Relaxed structures from a DFT study of interstitial O in a stack of orthorhombic Hf0.5Zr0.5O2 between W(001) electrodes with 6.0 more O per nm²

They can include metastable forms and reference structures, such as a clean host or a free molecule. Learned potentials proposed many of the starting structures, and made any amorphous part.

A periodic cell (Hf30O137W78Zr30), relaxed in r2SCAN:
275
Lattice="11.3919 0 0 0.3881 11.6729 0 0.3466 0.543 26.3883" pbc="T T T"
W 9.343 4.939 0.013
W 6.761 6.856 0.038
W 11.252 7.628 -0.002
W 4.144 8.742 0.045
W 8.558 9.44 0.024
W 1.582 10.342 0.001
W 10.012 0.401 0.134
W 3.042 1.521 0.109
W 0.496 3.207 0.076
W 2.34 5.914 0.071
W 7.103 4.558 1.531
W 7.803 0.067 1.586
W 0.81 0.935 1.582
W 5.248 1.964 1.574
W 9.632 2.685 1.593
W 2.687 3.74 1.594
W 11.475 5.415 1.602
W 4.526 6.462 1.571
W 8.97 7.204 1.575
W 1.97 8.196 1.562
W 6.357 9.134 1.55
W 10.761 9.87 1.579
W 3.816 10.95 1.613
W 4.891 4.137 3.15
W 6.739 6.825 3.136
W 10.014 0.501 3.208
W 3.053 1.451 3.225
W 7.451 2.316 3.17
W 0.467 3.197 3.199
W 9.287 4.994 3.163
W 2.306 5.934 3.175
W 11.144 7.7 3.173
W 4.176 8.655 3.152
W 8.583 9.501 3.165
W 1.605 10.421 3.196
W 6.007 11.34 3.162
W 4.511 6.359 4.625
W 0.855 0.988 4.741
W 9.651 2.761 4.726
W 2.672 3.678 4.684
W 7.086 4.547 4.684
W 11.483 5.468 4.713
W 8.947 7.266 4.692
W 1.955 8.173 4.671
W 6.393 9.068 4.68
W 10.794 9.968 4.709
W 8.208 11.75 4.747
W 5.261 1.883 4.755
W 3.829 10.879 4.772
W 6.691 6.76 6.227
W 4.185 8.529 6.21
W 9.986 0.58 6.328
W 7.469 2.319 6.338
W 0.471 3.276 6.336
W 4.863 4.117 6.296
W 9.259 5.011 6.272
W 2.287 5.929 6.293
W 11.161 7.716 6.317
W 8.644 9.537 6.301
W 1.649 10.412 6.333
W 6.061 11.252 6.287
W 3.078 1.397 6.417
W 4.468 6.398 7.649
W 2.673 3.764 7.681
W 0.692 0.981 7.803
W 8.785 7.216 7.772
W 2.027 8.248 7.798
W 6.485 8.976 7.783
W 10.817 10.037 7.762
W 5.393 1.845 7.863
W 7.142 4.563 7.854
W 11.287 5.59 7.917
W 9.738 2.978 7.975
W 4.012 10.399 8.051
W 8.134 11.559 8.118
O 3.646 0.699 8.389
O 6.235 0.746 9.324
O 8.385 3.887 9.335
O 9.773 6.424 9.336
O 7.565 7.915 9.369
O 5.331 9.443 9.405
O 11.806 11.447 9.357
O 8.898 1.087 9.515
O 1.559 1.891 9.475
O 2.72 4.314 9.521
O 4.232 6.739 9.541
O 10.53 9.079 9.486
O 6.293 5.202 9.682
O 0.578 5.6 9.836
O 1.696 8.143 9.777
O 4.837 2.892 9.871
O 10.632 3.063 9.923
O 3.209 10.512 9.971
O 8.238 10.533 9.983
Zr 8.038 5.931 10.448
Zr 3.562 8.501 10.528
Zr 10.178 10.855 10.541
Zr 1.05 3.717 10.611
Zr 4.412 4.893 10.576
Zr 11.252 7.442 10.575
Zr 1.698 0.303 10.709
Zr 8.877 2.503 10.917
Zr 6.948 9.251 10.915
Zr 5.221 1.324 11.018
O 7.069 1.905 11.857
O 8.213 4.374 11.913
O 9.736 6.533 11.892
O 3.639 6.694 11.917
O 5.158 8.814 11.938
O 10.583 9.09 11.941
O 0.636 11.23 11.941
O 6.182 11.155 11.881
O 1.215 2.007 12.028
O 2.85 4.154 11.979
O 7.253 7.322 12.021
O 3.371 0.549 12.092
O 9.233 0.381 12.258
O 5.589 5.078 12.384
O 1.02 7.385 12.423
O 2.777 9.544 12.395
O 0.421 4.711 12.453
O 10.004 2.746 12.648
O 8.094 9.723 12.58
O 4.858 2.496 12.726
Hf 5.334 7.019 13.135
Hf 4.516 10.442 13.146
Hf 6.596 3.525 13.245
Hf 9.926 4.756 13.203
Hf 2.106 5.799 13.151
Hf 9.123 8.079 13.2
Hf 0.898 9.37 13.183
Hf 7.808 11.716 13.184
Hf 11.068 1.119 13.279
Hf 2.896 2.446 13.27
O 7.245 1.759 14.417
O 3.643 6.577 14.447
O 5.157 8.764 14.409
O 6.043 11.274 14.41
O 1.19 1.887 14.535
O 2.736 4.085 14.528
O 8.128 4.273 14.467
O 9.644 6.406 14.465
O 10.545 8.876 14.48
O 0.645 11.056 14.457
O 6.084 6.134 14.893
O 7.857 8.132 14.899
O 3.395 10.523 14.901
O 9.933 1.143 15.018
O 3.628 1.461 14.989
O 10.563 3.849 15.039
O 0.991 5.831 14.97
O 1.605 8.473 14.966
O 8.502 10.844 14.961
O 5.519 3.53 15.07
Zr 5.529 1.473 15.722
Zr 8.865 2.714 15.743
Zr 3.486 8.46 15.729
Zr 6.804 9.696 15.696
Zr 1.967 0.342 15.813
Zr 1.035 3.817 15.817
Zr 4.366 5.046 15.782
Zr 7.934 6.131 15.753
Zr 11.316 7.341 15.774
Zr 10.373 10.789 15.786
O 7.338 1.946 16.998
O 8.226 4.457 17.023
O 9.754 6.635 17.021
O 3.76 6.812 17.039
O 5.296 8.966 16.989
O 10.689 9.119 17.027
O 0.796 11.317 17.012
O 6.181 11.456 16.979
O 1.346 2.145 17.094
O 2.871 4.315 17.108
O 8.019 9.746 17.447
O 4.897 2.441 17.523
O 10.047 2.751 17.521
O 0.417 4.827 17.547
O 5.583 5.096 17.507
O 7.317 7.14 17.507
O 1.1 7.402 17.53
O 2.849 9.503 17.452
O 9.778 11.793 17.547
O 3.128 0.412 17.561
Hf 7.868 11.751 18.244
Hf 11.119 1.192 18.305
Hf 6.622 3.505 18.261
Hf 9.906 4.764 18.289
Hf 5.439 7.084 18.312
Hf 9.037 8.178 18.282
Hf 0.976 9.431 18.264
Hf 4.591 10.492 18.273
Hf 3.026 2.438 18.353
Hf 2.13 5.845 18.37
O 7.253 1.747 19.541
O 10.569 8.911 19.546
O 0.689 11.078 19.52
O 6.111 11.222 19.522
O 8.146 4.23 19.559
O 9.635 6.422 19.567
O 3.672 6.521 19.622
O 5.141 8.743 19.55
O 1.232 1.872 19.651
O 2.694 4.045 19.686
O 9.963 1.182 20.028
O 5.449 3.507 19.97
O 10.62 3.821 20.003
O 6.111 6.137 20.04
O 7.886 8.178 20.02
O 1.652 8.46 19.967
O 3.419 10.484 20.018
O 8.539 10.807 19.981
O 3.709 1.441 20.058
O 0.981 5.828 20.106
Zr 5.6 1.442 20.797
Zr 8.916 2.718 20.837
Zr 11.309 7.396 20.822
Zr 10.39 10.813 20.774
Zr 4.418 4.966 20.908
Zr 7.947 6.16 20.871
Zr 3.47 8.478 20.87
Zr 6.86 9.713 20.872
Zr 2.422 12.01 20.852
Zr 1.002 3.792 20.992
O 0.839 11.25 22.043
O 8.278 4.483 22.137
O 5.319 9 22.134
O 10.699 9.192 22.122
O 6.249 11.49 22.096
O 7.432 1.972 22.187
O 9.827 6.661 22.155
O 3.777 6.826 22.23
O 1.43 2.098 22.303
O 2.925 4.318 22.336
O 5.002 2.584 22.413
O 10.325 2.908 22.411
O 1.229 7.595 22.442
O 5.753 5.158 22.489
O 8.15 9.836 22.521
O 9.831 11.981 22.478
O 0.493 5.007 22.64
O 7.38 7.282 22.58
O 2.873 9.557 22.562
O 3.652 12.103 22.574
Hf 11.11 1.169 23.233
Hf 2.148 6.057 23.346
Hf 0.964 9.57 23.332
Hf 3.258 2.376 23.384
Hf 6.673 3.538 23.382
Hf 9.95 4.819 23.371
Hf 5.53 7.086 23.381
Hf 9.145 8.232 23.435
Hf 4.63 10.494 23.432
Hf 7.927 11.785 23.399
O 10.847 8.76 24.62
O 6.28 11.007 24.597
O 0.954 11.312 24.587
O 5.166 3.762 24.734
O 8.306 3.854 24.675
O 9.362 6.362 24.655
O 5.031 8.603 24.666
O 3.671 5.942 24.81
O 4.132 1.263 24.915
O 7 1.634 24.867
O 10.234 1.794 24.877
O 9.12 11.01 24.851
O 2.107 2.964 25.014
O 6.35 6.188 25.024
O 1.47 7.197 25.013
O 11.046 4.512 25.091
O 7.989 8.609 25.082
O 3.294 10.301 25.067
W 5.226 4.839 26.294
W 6.305 12.013 26.296
W 7.803 2.871 26.361

A periodic cell (Hf30O137W78Zr30), relaxed in r2SCAN:
275
Lattice="11.3919 0 0 0.3881 11.6729 0 0.3466 0.543 26.3883" pbc="T T T"
W 9.801 0.269 0.034
W 6.647 6.833 0.006
W 4.019 8.66 0.037
W 8.428 9.404 0.036
W 2.895 1.414 0.098
W 0.357 3.106 0.063
W 2.225 5.84 0.084
W 5.113 1.94 1.538
W 6.968 4.535 1.527
W 8.848 7.148 1.547
W 1.827 8.121 1.536
W 6.228 9.079 1.537
W 10.637 9.797 1.544
W 0.668 0.855 1.557
W 9.501 2.621 1.578
W 2.55 3.658 1.576
W 11.344 5.326 1.604
W 4.408 6.403 1.558
W 3.691 10.873 1.567
W 8.036 11.697 1.561
W 9.874 0.438 3.147
W 4.759 4.103 3.131
W 9.161 4.93 3.144
W 6.62 6.779 3.127
W 11.016 7.62 3.141
W 8.454 9.441 3.139
W 1.465 10.338 3.144
W 5.875 11.282 3.148
W 2.914 1.393 3.172
W 7.308 2.279 3.155
W 0.323 3.128 3.192
W 2.177 5.855 3.167
W 4.043 8.583 3.155
W 4.399 6.318 4.63
W 0.701 0.911 4.685
W 5.107 1.832 4.681
W 9.506 2.699 4.721
W 2.53 3.599 4.693
W 6.954 4.52 4.681
W 11.36 5.384 4.741
W 8.807 7.206 4.669
W 1.835 8.104 4.656
W 6.247 9.023 4.663
W 10.658 9.899 4.652
W 3.691 10.811 4.652
W 8.065 11.695 4.712
W 6.574 6.762 6.247
W 11.006 7.696 6.22
W 9.882 0.465 6.252
W 2.965 1.328 6.292
W 7.248 2.259 6.305
W 4.765 4.082 6.297
W 9.146 4.988 6.254
W 2.207 5.867 6.257
W 4.042 8.558 6.293
W 8.504 9.487 6.292
W 1.527 10.332 6.26
W 5.897 11.217 6.317
W 0.267 3.137 6.365
W 4.392 6.345 7.646
W 0.738 0.809 7.742
W 2.564 3.529 7.707
W 6.323 8.996 7.741
W 10.726 9.983 7.735
W 3.692 10.73 7.729
W 8.723 7.177 7.775
W 1.633 7.919 7.807
W 5.207 1.853 7.892
W 9.159 2.564 7.858
W 7.1 4.621 7.896
W 11.309 5.724 8.084
W 8.213 11.577 8.101
O 0.546 3.876 8.31
O 6.178 0.786 9.263
O 9.879 6.444 9.291
O 11.827 11.44 9.349
O 8.916 1.159 9.441
O 1.726 1.817 9.415
O 8.434 3.814 9.37
O 2.838 4.326 9.478
O 4.27 6.714 9.536
O 7.75 7.832 9.504
O 10.534 9.078 9.479
O 5.504 9.293 9.501
O 3.331 10.622 9.681
O 6.368 5.197 9.759
O 1.772 8.206 9.805
O 4.887 2.864 9.851
O 8.236 10.566 9.944
O 0.611 5.623 10.071
Zr 3.694 8.527 10.436
O 10.77 2.869 10.476
Zr 8.132 5.926 10.477
Zr 10.207 10.85 10.529
Zr 1.153 3.713 10.629
Zr 4.456 4.885 10.59
Zr 11.34 7.484 10.614
Zr 1.754 0.261 10.719
Zr 7.042 9.203 10.921
Zr 8.959 2.526 11.022
Zr 5.301 1.325 11.059
O 7.11 1.897 11.904
O 8.291 4.377 11.949
O 9.807 6.548 11.899
O 3.704 6.726 11.904
O 5.212 8.818 11.944
O 10.67 9.124 11.939
O 6.265 11.154 11.891
O 0.651 11.265 11.929
O 3.473 0.544 12.031
O 1.334 1.97 12.049
O 2.905 4.173 11.967
O 7.324 7.318 12.097
O 9.279 0.446 12.197
O 2.823 9.664 12.212
O 5.641 5.091 12.429
O 1.09 7.422 12.481
O 0.504 4.657 12.582
O 8.215 9.76 12.574
O 4.907 2.54 12.724
O 9.88 2.739 12.972
Hf 5.395 7.033 13.145
Hf 4.592 10.454 13.126
Hf 2.171 5.826 13.162
Hf 9.198 8.098 13.213
Hf 0.985 9.419 13.168
Hf 7.874 11.731 13.192
Hf 11.123 1.165 13.29
Hf 2.961 2.474 13.285
Hf 6.661 3.547 13.273
Hf 10.006 4.777 13.258
O 7.313 1.782 14.438
O 3.701 6.608 14.449
O 5.216 8.795 14.411
O 0.716 11.103 14.441
O 6.106 11.297 14.408
O 1.24 1.945 14.549
O 2.823 4.115 14.527
O 8.159 4.347 14.502
O 9.727 6.447 14.48
O 10.623 8.923 14.475
O 3.427 10.546 14.839
O 6.132 6.185 14.937
O 7.933 8.165 14.913
O 3.692 1.473 14.979
O 1.09 5.872 15.01
O 1.681 8.522 14.956
O 8.569 10.876 14.972
O 10.034 1.147 15.092
O 5.583 3.55 15.088
O 10.61 3.949 15.157
Zr 5.599 1.494 15.734
Zr 8.939 2.745 15.72
Zr 3.553 8.485 15.734
Zr 6.872 9.722 15.703
Zr 2.026 0.37 15.802
Zr 1.115 3.856 15.828
Zr 4.437 5.08 15.787
Zr 8.002 6.159 15.766
Zr 11.388 7.382 15.771
Zr 10.444 10.811 15.791
O 7.416 1.963 17
O 8.284 4.48 17.036
O 9.826 6.66 17.021
O 3.824 6.84 17.045
O 5.364 8.992 16.994
O 10.761 9.14 17.027
O 0.869 11.335 17.012
O 6.252 11.479 16.985
O 1.411 2.167 17.095
O 2.94 4.339 17.109
O 2.92 9.536 17.444
O 3.203 0.436 17.538
O 4.969 2.461 17.526
O 10.092 2.766 17.55
O 5.642 5.123 17.523
O 7.388 7.163 17.532
O 1.17 7.435 17.534
O 8.086 9.773 17.454
O 0.5 4.841 17.585
O 9.856 11.788 17.587
Hf 11.181 1.219 18.303
Hf 3.092 2.461 18.347
Hf 6.695 3.53 18.255
Hf 9.977 4.781 18.28
Hf 5.504 7.111 18.32
Hf 9.109 8.206 18.281
Hf 1.046 9.466 18.263
Hf 4.662 10.523 18.277
Hf 7.941 11.776 18.252
Hf 2.199 5.876 18.372
O 7.329 1.779 19.546
O 10.639 8.953 19.539
O 0.765 11.113 19.525
O 6.182 11.245 19.532
O 1.298 1.909 19.648
O 8.207 4.273 19.566
O 9.716 6.456 19.556
O 3.739 6.553 19.628
O 5.214 8.773 19.562
O 2.766 4.071 19.68
O 10.038 1.222 20.047
O 3.775 1.458 20.042
O 5.518 3.536 19.965
O 10.676 3.865 20.02
O 7.966 8.218 20.03
O 1.718 8.493 19.967
O 3.481 10.517 20.006
O 8.599 10.846 20.008
O 1.064 5.865 20.124
O 6.171 6.173 20.054
Zr 5.667 1.464 20.79
Zr 8.967 2.754 20.838
Zr 8.025 6.185 20.841
Zr 11.374 7.435 20.809
Zr 10.457 10.858 20.772
Zr 4.48 4.985 20.902
Zr 3.537 8.518 20.865
Zr 6.934 9.749 20.903
Zr 2.488 12.044 20.851
Zr 1.077 3.815 20.975
O 0.897 11.294 22.05
O 9.883 6.693 22.136
O 10.75 9.227 22.106
O 6.334 11.541 22.109
O 7.49 2.02 22.203
O 8.308 4.519 22.151
O 3.831 6.871 22.243
O 5.368 9.068 22.156
O 1.501 2.137 22.287
O 2.97 4.349 22.328
O 5.048 2.611 22.379
O 10.36 2.943 22.418
O 1.28 7.64 22.449
O 5.781 5.184 22.497
O 7.432 7.323 22.541
O 2.915 9.614 22.529
O 9.889 12.011 22.497
O 3.33 0.469 22.573
O 0.536 5.029 22.64
O 8.216 9.883 22.573
Hf 11.174 1.228 23.228
Hf 9.996 4.858 23.336
Hf 2.179 6.073 23.328
Hf 5.599 7.127 23.336
Hf 1.01 9.604 23.305
Hf 3.335 2.417 23.411
Hf 6.679 3.56 23.406
Hf 9.185 8.245 23.427
Hf 7.996 11.844 23.425
Hf 4.648 10.536 23.472
O 9.362 6.387 24.62
O 10.88 8.766 24.596
O 6.355 10.999 24.596
O 0.923 11.318 24.601
O 5.016 3.715 24.651
O 5.042 8.586 24.678
O 6.977 1.703 24.818
O 8.28 3.937 24.758
O 4.137 1.177 24.927
O 10.293 1.841 24.865
O 3.587 5.859 24.863
O 2.022 2.841 24.999
O 6.291 6.15 24.983
O 1.365 7.069 25.012
O 3.208 10.221 25.041
O 9.238 11.166 24.977
O 10.982 4.486 25.082
O 7.966 8.618 25.054
W 5.097 4.783 26.252
W 6.178 11.99 26.29
W 7.695 2.875 26.372
W 9.557 5.435 26.353
W 11.459 8.047 26.368
W 1.839 10.904 26.377

A periodic cell (Hf30O136W78Zr30), relaxed in r2SCAN:
274
Lattice="11.3919 0 0 0.3881 11.6729 0 0.3466 0.543 26.3883" pbc="T T T"
W 9.356 4.968 0.022
W 11.256 7.65 0.005
W 8.568 9.463 0.034
W 1.593 10.378 0.005
W 3.051 1.547 0.106
W 0.504 3.231 0.083
W 2.357 5.953 0.077
W 6.772 6.882 0.05
W 4.151 8.765 0.054
W 10.02 0.438 0.154
W 7.114 4.591 1.544
W 7.813 0.096 1.597
W 0.822 0.966 1.587
W 5.259 1.996 1.575
W 9.641 2.718 1.606
W 2.696 3.773 1.593
W 11.486 5.449 1.609
W 4.536 6.493 1.584
W 8.98 7.234 1.589
W 1.979 8.228 1.569
W 6.369 9.161 1.562
W 10.77 9.899 1.586
W 3.83 10.982 1.607
W 10.024 0.531 3.227
W 3.065 1.489 3.214
W 7.463 2.35 3.182
W 0.473 3.232 3.21
W 4.901 4.179 3.155
W 9.297 5.025 3.179
W 2.314 5.966 3.188
W 6.748 6.857 3.153
W 11.154 7.734 3.189
W 4.183 8.684 3.175
W 8.59 9.531 3.18
W 1.611 10.45 3.199
W 6.02 11.37 3.176
W 4.52 6.406 4.645
W 0.863 1.019 4.736
W 5.277 1.918 4.741
W 9.663 2.794 4.742
W 2.682 3.715 4.686
W 7.093 4.586 4.697
W 11.49 5.498 4.727
W 8.948 7.296 4.709
W 1.97 8.207 4.685
W 6.388 9.104 4.701
W 10.805 9.999 4.724
W 3.839 10.91 4.737
W 7.832 0.114 4.767
W 6.694 6.807 6.246
W 7.449 2.352 6.347
W 4.873 4.164 6.293
W 9.271 5.04 6.294
W 2.287 5.956 6.308
W 11.172 7.761 6.326
W 4.172 8.595 6.288
W 8.637 9.569 6.321
W 1.699 10.451 6.338
W 6.034 11.291 6.333
W 10.012 0.63 6.353
W 3.101 1.44 6.363
W 0.478 3.301 6.358
W 4.46 6.395 7.644
W 2.699 3.702 7.686
W 0.827 0.985 7.792
W 8.781 7.239 7.785
W 1.975 8.232 7.8
W 6.422 9.021 7.818
W 10.852 10.095 7.761
W 5.405 1.888 7.891
W 7.143 4.624 7.868
W 11.327 5.665 7.908
W 4.021 10.744 7.938
W 9.707 2.971 7.968
W 8.184 11.531 8.124
O 6.261 0.777 9.289
O 8.369 3.869 9.336
O 9.812 6.43 9.322
O 7.584 7.906 9.383
O 0.51 11.405 9.357
O 8.934 1.057 9.523
O 1.604 1.89 9.482
O 2.751 4.261 9.523
O 10.551 9.087 9.463
O 5.297 9.365 9.482
O 4.208 6.609 9.562
O 6.32 5.208 9.716
O 4.89 2.843 9.792
O 1.758 8.244 9.804
O 3.934 11.598 9.774
O 10.627 3.068 9.889
O 0.637 5.622 9.859
O 8.249 10.521 9.993
Zr 8.08 5.921 10.453
Zr 11.293 7.453 10.546
Zr 3.658 8.35 10.517
Zr 10.214 10.856 10.531
Zr 1.041 3.723 10.586
Zr 4.45 4.784 10.587
Zr 1.762 0.311 10.735
Zr 5.081 1.18 10.935
Zr 8.855 2.474 10.918
Zr 6.96 9.223 10.916
O 7.059 1.853 11.836
O 8.215 4.354 11.909
O 9.767 6.526 11.878
O 3.669 6.702 11.93
O 10.603 9.086 11.926
O 6.166 11.131 11.872
O 0.63 11.226 11.945
O 1.232 1.98 11.989
O 2.842 4.162 11.984
O 7.277 7.294 12.032
O 5.176 8.775 11.978
O 2.775 9.647 12.098
O 9.235 0.364 12.258
O 3.309 0.509 12.279
O 5.593 5.054 12.404
O 1.064 7.397 12.402
O 0.423 4.697 12.454
O 4.821 2.489 12.583
O 10.017 2.732 12.62
O 8.095 9.711 12.586
Hf 0.926 9.381 13.13
Hf 4.514 10.413 13.147
Hf 6.589 3.461 13.203
Hf 9.927 4.74 13.194
Hf 2.105 5.791 13.152
Hf 5.366 6.987 13.162
Hf 9.138 8.068 13.188
Hf 7.797 11.711 13.155
Hf 11.066 1.101 13.268
Hf 2.9 2.438 13.27
O 7.229 1.733 14.41
O 5.139 8.735 14.432
O 0.647 11.042 14.449
O 6.033 11.248 14.401
O 1.185 1.876 14.519
O 2.726 4.071 14.538
O 8.116 4.247 14.452
O 9.647 6.395 14.452
O 3.654 6.536 14.45
O 10.568 8.871 14.454
O 3.348 10.488 14.841
O 6.088 6.118 14.925
O 7.861 8.117 14.888
O 1.635 8.449 14.898
O 9.929 1.133 15.005
O 3.629 1.458 15.002
O 5.488 3.495 15.01
O 10.558 3.837 15.029
O 0.984 5.82 14.959
O 8.499 10.836 14.956
Zr 5.525 1.454 15.729
Zr 8.861 2.703 15.734
Zr 7.947 6.113 15.746
Zr 3.481 8.429 15.741
Zr 6.811 9.68 15.691
Zr 1.965 0.33 15.794
Zr 1.029 3.806 15.814
Zr 4.372 5.013 15.78
Zr 11.324 7.343 15.752
Zr 10.369 10.781 15.77
O 7.337 1.939 16.994
O 8.232 4.447 17.019
O 9.767 6.626 17.01
O 3.767 6.793 17.044
O 5.301 8.956 16.995
O 10.696 9.11 17.011
O 0.799 11.31 17.003
O 6.187 11.441 16.979
O 1.347 2.132 17.082
O 2.871 4.303 17.111
O 2.849 9.503 17.436
O 8.026 9.735 17.442
O 3.137 0.4 17.543
O 4.899 2.44 17.516
O 10.053 2.745 17.51
O 0.422 4.821 17.545
O 5.589 5.078 17.506
O 7.326 7.127 17.503
O 1.124 7.401 17.495
O 9.78 11.785 17.54
Hf 7.874 11.741 18.243
Hf 11.121 1.184 18.296
Hf 3.023 2.428 18.345
Hf 6.629 3.496 18.266
Hf 9.911 4.755 18.286
Hf 5.448 7.072 18.31
Hf 9.042 8.166 18.274
Hf 0.977 9.427 18.256
Hf 4.596 10.483 18.273
Hf 2.136 5.839 18.365
O 7.253 1.736 19.541
O 10.575 8.902 19.537
O 0.689 11.07 19.513
O 6.114 11.21 19.524
O 1.237 1.862 19.642
O 8.153 4.218 19.559
O 9.637 6.415 19.564
O 3.676 6.51 19.625
O 5.14 8.731 19.552
O 2.696 4.036 19.686
O 9.965 1.178 20.022
O 3.714 1.432 20.048
O 5.454 3.501 19.973
O 10.626 3.813 20
O 6.118 6.128 20.037
O 7.889 8.174 20.014
O 1.657 8.449 19.953
O 3.417 10.477 20.013
O 8.544 10.8 19.98
O 0.98 5.826 20.097
Zr 5.6 1.439 20.8
Zr 8.922 2.712 20.841
Zr 11.31 7.392 20.82
Zr 10.393 10.81 20.772
Zr 2.425 12.005 20.848
Zr 4.424 4.961 20.912
Zr 7.95 6.159 20.875
Zr 3.471 8.472 20.87
Zr 6.865 9.705 20.875
Zr 1.004 3.794 20.99
O 0.84 11.249 22.039
O 8.283 4.484 22.138
O 5.321 9 22.136
O 10.702 9.191 22.12
O 6.251 11.489 22.099
O 7.431 1.972 22.189
O 9.829 6.663 22.155
O 3.78 6.827 22.234
O 1.428 2.098 22.298
O 2.926 4.323 22.338
O 5 2.592 22.416
O 10.326 2.91 22.415
O 1.235 7.595 22.436
O 5.76 5.166 22.492
O 8.154 9.841 22.525
O 9.833 11.985 22.475
O 0.495 5.011 22.638
O 7.382 7.289 22.58
O 2.877 9.559 22.564
O 3.655 12.107 22.569
Hf 11.113 1.168 23.233
Hf 0.969 9.571 23.33
Hf 3.249 2.382 23.378
Hf 6.678 3.544 23.383
Hf 9.952 4.824 23.377
Hf 2.152 6.062 23.352
Hf 5.53 7.094 23.391
Hf 9.148 8.236 23.44
Hf 4.636 10.498 23.433
Hf 7.928 11.79 23.403
O 10.853 8.772 24.624
O 6.277 11.03 24.607
O 0.974 11.313 24.58
O 5.194 3.787 24.749
O 8.312 3.865 24.674
O 9.365 6.374 24.657
O 5.041 8.622 24.671
O 3.682 5.966 24.813
O 4.126 1.293 24.909
O 7.01 1.648 24.876
O 10.254 1.801 24.883
O 9.119 11.023 24.855
O 2.108 2.995 25.011
O 6.362 6.215 25.036
O 1.485 7.228 25.015
O 11.054 4.538 25.099
O 8 8.625 25.09
O 3.309 10.319 25.075
W 5.24 4.863 26.306
W 6.327 12.038 26.308
W 7.813 2.895 26.368
